Relaxed structures: P-3m1 Mg3Sb2(0001) on P63/mmc Al5C3N(0001)

4 cells of Mg3Sb2(0001) on 7 of Al5C3N(0001), with [2-1-10] along [5-4-10]; the film is strained by −3.6% and −3.6% in the plane and +2.2% along its normal. The learned potential PET-MAD placed the film on the substrate, for up to three pairs of terminations. DFT then relaxed up to 6 Å on each side of the interface, with the rest of the substrate held and the rest of the film rigid, and the same atoms of each slab alone.

The interface (70 Al, 42 C, 48 Mg, 14 N and 32 Sb atoms), relaxed in r2SCAN+rVV10:
206
Lattice="-1.6611 8.6315 0 -6.6445 -5.7543 0 0 0 64" pbc="T T F"
N -4.981 -2.881 7.767
N -6.642 -0.003 7.767
N -3.32 -0.003 7.767
N -8.303 2.874 7.767
N -4.981 2.874 7.767
N -1.659 2.874 7.767
N -3.32 5.751 7.767
Al -6.643 -1.921 7.906
Al -3.321 -1.921 7.906
Al -4.982 0.956 7.906
Al -1.66 0.956 7.906
Al -6.643 3.833 7.906
Al -3.321 3.833 7.906
Al -1.66 6.71 7.906
Al -4.982 -2.881 9.797
Al -6.643 -0.004 9.797
Al -3.321 -0.004 9.797
Al -4.982 2.873 9.797
Al -1.66 2.873 9.797
Al -3.321 5.75 9.797
Al -1.66 8.628 9.797
C -6.642 -1.922 10.117
C -3.32 -1.922 10.117
C -4.981 0.955 10.117
C -1.659 0.955 10.117
C -6.642 3.833 10.117
C -3.32 3.833 10.117
C -1.659 6.71 10.117
Al -6.644 -1.918 12.029
Al -3.322 -1.918 12.029
Al -4.983 0.959 12.029
Al -1.661 0.959 12.029
Al -6.644 3.836 12.029
Al -3.322 3.836 12.029
Al -1.661 6.714 12.029
C -4.983 -2.877 13.019
C -6.644 0 13.019
C -3.322 0 13.019
C 0 0 13.019
C -4.983 2.877 13.019
C -1.661 2.877 13.019
C -3.322 5.754 13.019
Al -6.644 -3.836 14.011
Al -4.983 -0.959 14.011
Al -1.661 -0.959 14.011
Al -6.644 1.918 14.011
Al -3.322 1.918 14.011
Al -4.983 4.795 14.011
Al -1.661 4.795 14.011
C -6.644 -3.836 15.926
C -4.983 -0.959 15.926
C -1.661 -0.959 15.926
C -6.644 1.918 15.926
C -3.322 1.918 15.926
C -4.983 4.795 15.926
C -1.661 4.795 15.926
Al -4.983 -2.877 16.218
Al -6.644 0 16.218
Al -3.322 0 16.218
Al 0 0 16.218
Al -4.983 2.877 16.218
Al -1.661 2.877 16.218
Al -3.322 5.754 16.218
Al -6.644 -3.836 18.209
N -4.983 -2.877 18.209
Al -4.983 -0.959 18.209
Al -1.661 -0.959 18.209
N -6.644 0 18.209
N -3.322 0 18.209
N 0 0 18.209
Al -6.644 1.918 18.209
Al -3.322 1.918 18.209
N -4.983 2.877 18.209
N -1.661 2.877 18.209
Al -4.983 4.795 18.209
Al -1.661 4.795 18.209
N -3.322 5.754 18.209
Al -4.983 -2.877 20.199
Al -6.644 0 20.199
Al -3.322 0 20.199
Al 0 0 20.199
Al -4.983 2.877 20.199
Al -1.661 2.877 20.199
Al -3.322 5.754 20.199
C -6.644 -3.836 20.491
C -4.983 -0.959 20.491
C -1.661 -0.959 20.491
C -6.644 1.918 20.491
C -3.322 1.918 20.491
C -4.983 4.795 20.491
C -1.661 4.795 20.491
Al -6.63 -3.814 22.415
Al -4.971 -0.981 22.415
Al -1.692 -0.995 22.4
Al -3.322 1.921 22.393
Al -6.662 1.963 22.4
Al -5.008 4.797 22.415
Al -1.615 4.788 22.401
C -6.646 -0.018 23.395
C -3.32 -0.031 23.376
C -8.289 2.887 23.394
C -5.012 2.892 23.377
C -1.635 2.897 23.377
C -3.339 5.764 23.396
C -4.983 -2.876 23.511
Al -4.992 0.952 24.304
Al -1.649 0.957 24.303
Al -3.325 3.849 24.31
Al -1.663 6.714 24.395
Al -3.291 -1.961 24.495
Al -6.623 -1.871 24.493
Al -6.695 3.832 24.494
C -4.952 0.956 26.186
C -1.674 0.99 26.185
C -3.341 3.812 26.194
C -1.662 6.715 26.302
C -6.664 -1.871 26.514
C -3.271 -1.921 26.515
Al -3.307 0.059 26.483
Al -4.941 2.836 26.491
Al -1.718 2.862 26.491
C -6.674 3.796 26.515
Al -0.147 -0.035 26.693
Al -6.604 0.147 26.687
Al -3.215 5.648 26.709
Al -4.982 -2.877 26.822
Mg -2.915 -1.756 28.786
Mg -6.98 -1.622 28.783
Mg -6.729 3.394 28.789
Mg -3.303 1.961 29.571
Sb -1.175 0.207 29.672
Sb -5.868 0.925 29.697
Sb -2.878 4.697 29.677
Sb -4.994 -2.876 30.158
Mg -1.636 6.737 31.406
Mg -4.279 -0.533 31.733
Mg -0.703 2.284 31.749
Mg -4.949 3.986 31.714
Sb -3.316 1.914 33.176
Sb -6.673 -0.974 33.33
Sb -7.443 3.311 33.336
Sb -4.125 6.259 33.329
Mg -4.974 -2.886 34.375
Mg -1.652 -0.009 34.375
Mg -5.805 1.43 34.375
Mg -2.482 4.307 34.375
Mg -6.632 -0.968 36.251
Mg -3.31 1.909 36.251
Mg -7.463 3.348 36.251
Mg -4.141 6.225 36.251
Sb -4.972 -2.886 37.325
Sb -1.65 -0.009 37.325
Sb -5.803 1.43 37.325
Sb -2.481 4.307 37.325
Mg -4.144 -0.488 38.995
Mg -0.821 2.39 38.995
Mg -4.974 3.828 38.995
Mg -1.652 6.705 38.995
Sb -6.634 -0.968 40.666
Sb -3.312 1.909 40.666
Sb -7.464 3.347 40.666
Sb -4.142 6.225 40.666
Mg -4.974 -2.886 41.739
Mg -1.652 -0.009 41.739
Mg -5.805 1.43 41.739
Mg -2.482 4.307 41.739
Mg -6.632 -0.968 43.615
Mg -3.31 1.909 43.615
Mg -7.463 3.348 43.615
Mg -4.141 6.225 43.615
Sb -4.972 -2.886 44.688
Sb -1.65 -0.009 44.688
Sb -5.803 1.43 44.688
Sb -2.481 4.307 44.688
Mg -4.144 -0.488 46.359
Mg -0.821 2.39 46.359
Mg -4.974 3.828 46.359
Mg -1.652 6.705 46.359
Sb -6.634 -0.968 48.029
Sb -3.312 1.909 48.029
Sb -7.464 3.347 48.029
Sb -4.142 6.225 48.029
Mg -4.974 -2.886 49.103
Mg -1.652 -0.009 49.103
Mg -5.805 1.43 49.103
Mg -2.482 4.307 49.103
Mg -6.632 -0.968 50.979
Mg -3.31 1.909 50.979
Mg -7.463 3.348 50.979
Mg -4.141 6.225 50.979
Sb -4.972 -2.888 52.054
Sb -1.649 -0.01 52.054
Sb -5.802 1.428 52.054
Sb -2.48 4.305 52.054
Mg -4.14 -0.489 53.681
Mg -0.817 2.388 53.681
Mg -4.97 3.827 53.681
Mg -1.648 6.704 53.681
Sb -6.636 -0.967 55.41
Sb -3.313 1.91 55.41
Sb -7.466 3.349 55.41
Sb -4.144 6.226 55.41
Mg -4.976 -2.884 56.304
Mg -1.654 -0.007 56.304
Mg -5.807 1.431 56.304
Mg -2.484 4.309 56.304

The strained slab of P-3m1 Mg3Sb2(0001) alone (48 Mg and 32 Sb atoms), relaxed in r2SCAN+rVV10:
80
Lattice="-1.6611 8.6315 0 -6.6445 -5.7543 0 0 0 40.32" pbc="T T F"
Mg -6.631 -0.94 6.538
Mg -3.308 1.938 6.538
Mg -7.461 3.376 6.538
Mg -4.139 6.253 6.538
Sb -4.969 -2.856 7.401
Sb -1.646 0.021 7.401
Sb -5.799 1.46 7.401
Sb -2.477 4.337 7.401
Mg -4.141 -0.47 9.128
Mg -0.818 2.407 9.128
Mg -4.971 3.846 9.128
Mg -1.649 6.723 9.128
Sb -6.635 -0.955 10.785
Sb -3.312 1.922 10.785
Sb -7.465 3.361 10.785
Sb -4.143 6.238 10.785
Mg -4.973 -2.871 11.858
Mg -1.651 0.006 11.858
Mg -5.804 1.445 11.858
Mg -2.481 4.322 11.858
Mg -6.631 -0.953 13.734
Mg -3.309 1.925 13.734
Mg -7.462 3.363 13.734
Mg -4.14 6.24 13.734
Sb -4.972 -2.871 14.807
Sb -1.649 0.006 14.807
Sb -5.802 1.445 14.807
Sb -2.48 4.322 14.807
Mg -4.143 -0.472 16.477
Mg -0.821 2.405 16.477
Mg -4.973 3.843 16.477
Mg -1.651 6.721 16.477
Sb -6.633 -0.953 18.148
Sb -3.311 1.924 18.148
Sb -7.464 3.363 18.148
Sb -4.141 6.24 18.148
Mg -4.973 -2.871 19.222
Mg -1.651 0.006 19.222
Mg -5.804 1.445 19.222
Mg -2.481 4.322 19.222
Mg -6.631 -0.953 21.098
Mg -3.309 1.925 21.098
Mg -7.462 3.363 21.098
Mg -4.14 6.24 21.098
Sb -4.972 -2.871 22.171
Sb -1.649 0.006 22.171
Sb -5.802 1.445 22.171
Sb -2.48 4.322 22.171
Mg -4.143 -0.472 23.841
Mg -0.821 2.405 23.841
Mg -4.973 3.843 23.841
Mg -1.651 6.721 23.841
Sb -6.633 -0.953 25.512
Sb -3.311 1.924 25.512
Sb -7.464 3.363 25.512
Sb -4.141 6.24 25.512
Mg -4.973 -2.871 26.585
Mg -1.651 0.006 26.585
Mg -5.804 1.445 26.585
Mg -2.481 4.322 26.585
Mg -6.631 -0.953 28.461
Mg -3.309 1.925 28.461
Mg -7.462 3.363 28.461
Mg -4.14 6.24 28.461
Sb -4.971 -2.872 29.537
Sb -1.649 0.005 29.537
Sb -5.801 1.443 29.537
Sb -2.479 4.321 29.537
Mg -4.139 -0.474 31.163
Mg -0.817 2.403 31.163
Mg -4.969 3.842 31.163
Mg -1.647 6.719 31.163
Sb -6.635 -0.952 32.893
Sb -3.313 1.925 32.893
Sb -7.465 3.364 32.893
Sb -4.143 6.241 32.893
Mg -4.975 -2.869 33.786
Mg -1.653 0.008 33.786
Mg -5.806 1.447 33.786
Mg -2.484 4.324 33.786

The interface (70 Al, 42 C, 48 Mg, 14 N and 32 Sb atoms), relaxed in r2SCAN+rVV10:
206
Lattice="-1.6611 8.6315 0 -6.6445 -5.7543 0 0 0 64" pbc="T T F"
Al -4.984 -2.878 7.688
Al -6.645 -0.001 7.688
Al -3.323 -0.001 7.688
Al -0.001 -0.001 7.688
Al -4.984 2.876 7.688
Al -1.662 2.876 7.688
Al -3.323 5.753 7.688
C -6.645 -3.837 7.931
C -4.984 -0.96 7.931
C -1.662 -0.96 7.931
C -6.645 1.917 7.931
C -3.323 1.917 7.931
C -4.984 4.794 7.931
C -1.662 4.794 7.931
Al -6.641 -3.839 9.873
Al -4.98 -0.961 9.873
Al -1.658 -0.961 9.873
Al -6.641 1.916 9.873
Al -3.319 1.916 9.873
Al -4.98 4.793 9.873
Al -1.658 4.793 9.873
C -4.983 -2.879 10.879
C -6.644 -0.002 10.879
C -3.321 -0.002 10.879
C -4.983 2.875 10.879
C -1.66 2.875 10.879
C -3.321 5.753 10.879
C -1.66 8.63 10.879
Al -6.644 -1.919 11.864
Al -3.322 -1.919 11.864
Al -4.983 0.958 11.864
Al -1.661 0.958 11.864
Al -6.644 3.835 11.864
Al -3.322 3.835 11.864
Al -1.661 6.712 11.864
C -6.644 -1.918 13.778
C -3.322 -1.918 13.778
C -4.983 0.959 13.778
C -1.661 0.959 13.778
C -6.644 3.836 13.778
C -3.322 3.836 13.778
C -1.661 6.713 13.778
Al -4.983 -2.877 14.07
Al -6.644 0 14.07
Al -3.322 0 14.07
Al 0 0 14.07
Al -4.983 2.877 14.07
Al -1.661 2.877 14.07
Al -3.322 5.754 14.07
N -4.983 -2.877 16.06
Al -6.644 -1.918 16.06
Al -3.322 -1.918 16.06
N -6.644 0 16.06
N -3.322 0 16.06
N 0 0 16.06
Al -4.983 0.959 16.06
Al -1.661 0.959 16.06
N -4.983 2.877 16.06
N -1.661 2.877 16.06
Al -6.644 3.836 16.06
Al -3.322 3.836 16.06
N -3.322 5.754 16.06
Al -1.661 6.713 16.06
Al -4.983 -2.877 18.05
Al -6.644 0 18.05
Al -3.322 0 18.05
Al 0 0 18.05
Al -4.983 2.877 18.05
Al -1.661 2.877 18.05
Al -3.322 5.754 18.05
C -6.644 -1.918 18.342
C -3.322 -1.918 18.342
C -4.983 0.959 18.342
C -1.661 0.959 18.342
C -6.644 3.836 18.342
C -3.322 3.836 18.342
C -1.661 6.713 18.342
Al -6.644 -1.918 20.258
Al -3.322 -1.918 20.258
Al -4.983 0.959 20.258
Al -1.661 0.959 20.258
Al -6.644 3.836 20.258
Al -3.322 3.836 20.258
Al -1.661 6.713 20.258
C -4.983 -2.877 21.249
C -6.644 0 21.249
C -3.322 0 21.249
C 0 0 21.249
C -4.983 2.877 21.249
C -1.661 2.877 21.249
C -3.322 5.754 21.249
Al -4.985 -0.947 22.246
Al -1.661 -0.942 22.244
Al -3.326 1.923 22.202
Al -4.979 4.766 22.244
Al -6.663 -3.833 22.253
Al -6.629 1.923 22.292
Al -1.655 4.78 22.254
C -3.33 1.917 24.068
C -6.658 -3.831 24.172
C -4.993 -0.947 24.161
C -1.653 -0.936 24.157
C -4.978 4.755 24.156
C -1.658 4.78 24.173
C -6.635 1.92 24.261
Al -4.976 -2.884 24.426
Al -3.317 5.759 24.425
Al -6.64 -5.735 24.486
Al -6.663 -0.013 24.497
Al -3.33 0.06 24.47
Al -4.916 2.831 24.54
Al -1.724 2.842 24.506
Al -4.957 -0.993 26.313
Al -1.694 -0.975 26.303
Al -4.971 4.834 26.296
Al -6.622 -3.753 26.354
N -4.948 -2.875 26.402
N -3.332 -0.039 26.436
Al -1.748 4.767 26.394
N -3.345 5.78 26.392
Al -6.646 1.923 26.474
N -1.671 2.863 26.483
N -6.659 -0.04 26.632
N -0.032 0.04 26.629
N -4.942 2.891 26.666
Al -3.225 1.81 26.872
Mg -6.855 -0.399 28.822
Mg -0.283 0.459 28.83
Mg -4.708 3.146 28.887
Mg -3.308 -1.734 29.676
Sb -2.87 1.022 29.651
Sb -2.922 5.076 29.719
Sb -5.85 -2.772 29.806
Sb -6.723 1.947 30.22
Mg -1.667 3.01 31.461
Mg -5.03 0.161 31.741
Mg -5.954 4.313 31.8
Mg -2.382 7.084 31.848
Sb -3.346 -1.872 33.241
Sb -6.705 -4.771 33.376
Sb -7.473 -0.496 33.41
Sb -4.155 2.447 33.371
Mg -5.834 -2.372 34.435
Mg -2.512 0.505 34.435
Mg -6.665 1.944 34.435
Mg -3.343 4.821 34.435
Mg -6.662 -4.77 36.311
Mg -3.34 -1.892 36.311
Mg -7.493 -0.454 36.311
Mg -4.17 2.423 36.311
Sb -5.833 -2.372 37.384
Sb -2.51 0.505 37.384
Sb -6.663 1.944 37.384
Sb -3.341 4.821 37.384
Mg -5.004 0.026 39.055
Mg -1.682 2.904 39.055
Mg -5.834 4.342 39.055
Mg -2.512 7.219 39.055
Sb -6.664 -4.77 40.725
Sb -3.341 -1.893 40.725
Sb -7.494 -0.454 40.725
Sb -4.172 2.423 40.725
Mg -5.834 -2.372 41.799
Mg -2.512 0.505 41.799
Mg -6.665 1.944 41.799
Mg -3.343 4.821 41.799
Mg -6.662 -4.77 43.675
Mg -3.34 -1.892 43.675
Mg -7.493 -0.454 43.675
Mg -4.17 2.423 43.675
Sb -5.833 -2.372 44.748
Sb -2.51 0.505 44.748
Sb -6.663 1.944 44.748
Sb -3.341 4.821 44.748
Mg -5.004 0.026 46.418
Mg -1.682 2.904 46.418
Mg -5.834 4.342 46.418
Mg -2.512 7.219 46.418
Sb -6.664 -4.77 48.089
Sb -3.341 -1.893 48.089
Sb -7.494 -0.454 48.089
Sb -4.172 2.423 48.089
Mg -5.834 -2.372 49.163
Mg -2.512 0.505 49.163
Mg -6.665 1.944 49.163
Mg -3.343 4.821 49.163
Mg -6.662 -4.77 51.039
Mg -3.34 -1.892 51.039
Mg -7.493 -0.454 51.039
Mg -4.17 2.423 51.039
Sb -5.832 -2.374 52.114
Sb -2.51 0.504 52.114
Sb -6.663 1.942 52.114
Sb -3.34 4.819 52.114
Mg -5 0.025 53.74
Mg -1.678 2.902 53.74
Mg -5.83 4.341 53.74
Mg -2.508 7.218 53.74
Sb -6.665 -4.769 55.47
Sb -3.343 -1.892 55.47
Sb -7.496 -0.453 55.47
Sb -4.174 2.424 55.47
Mg -5.836 -2.37 56.364
Mg -2.514 0.507 56.364
Mg -6.667 1.945 56.364
Mg -3.345 4.822 56.364
